Crystal record: ZrN2O6F2 (P-3m1)

ZrN2O6F2 was derived from ZrP2O6F2 (P-3m1; itself a constructed crystal) by replacing P by N.

The geometry is from r2SCAN+D3(BJ) (our DFT code, 500 eV cutoff) under symmetry constraints. Values from the hybrid HSE06+D3 (VASP) and rVV10 (our DFT code) follow a separate relaxation.

Computing times, on virtual CPUs of a shared AMD EPYC server
Method | k-points | One run
r2SCAN+D3(BJ) (our DFT code) | 6×6×5 | 25 s on 1 CPU
rVV10 (our DFT code) | 6×6×5 | 17 s on 1 CPU
TPSS (VASP) | 6×6×5 | not given
HSE06+D3 (VASP) | 3×3×3 | not given
One run is the wall time to compute the 11-atom cell from scratch, at fixed geometry with those k-points, plus any analysis of its bands, orbitals and charges, which differs between methods. Semilocal runs correct the energies, forces and stresses of HSE06+D3 (VASP) for a coarse k-mesh, and a single run's time leaves them out.

A machine-learned potential finds that this structure, once disturbed, distorts and gains at least 9 meV per atom. HSE06+D3 (VASP): In tests on layered crystals, this functional mostly had a layer's own lattice within 1%, but put the layers 2 to 3% too far apart. The HSE06+D3 k-mesh is coarse, which can put its gap about 0.05 eV off.

{"space_group": "P-3m1 (No. 164)", "abc_angstrom": [5.089, 5.089, 5.793], "angles": [90, 90, 120], "sites": [["O", "6i", 0.1902, 0.3804, 0.2049], ["F", "2d", 0.6667, 0.3333, 0.4783], ["N", "2d", 0.3333, 0.6667, 0.2576], ["Zr", "1a", 0, 0, 0]]}

Band gap (eV): r2SCAN+D3(BJ) gives 3.08, HSE06+D3 gives 4.61, rVV10 gives 2.18
Formation energy (eV/atom): r2SCAN+D3(BJ) gives −1.014, rVV10 gives −0.997
Volume per atom (Å³): r2SCAN+D3(BJ) gives 11.81, HSE06+D3 gives 12.08, rVV10 gives 11.92
Harmonic-mean electron mass (m_e): r2SCAN+D3(BJ) gives 0.864, rVV10 gives 0.865
Highest TO phonon at Γ (cm⁻¹): r2SCAN+D3(BJ) gives 1123, HSE06+D3 gives 1161, rVV10 gives 1067

In r2SCAN+D3(BJ) the gap is direct; the valence edge is mainly O p; the conduction edge is mainly Zr d and N p. The hybrid M06 in the program VASP has no result, as it failed a test of convergence.

At 0 K, r2SCAN+D3(BJ) finds it unstable, with imaginary vibration at the zone centre (down to 96i cm⁻¹).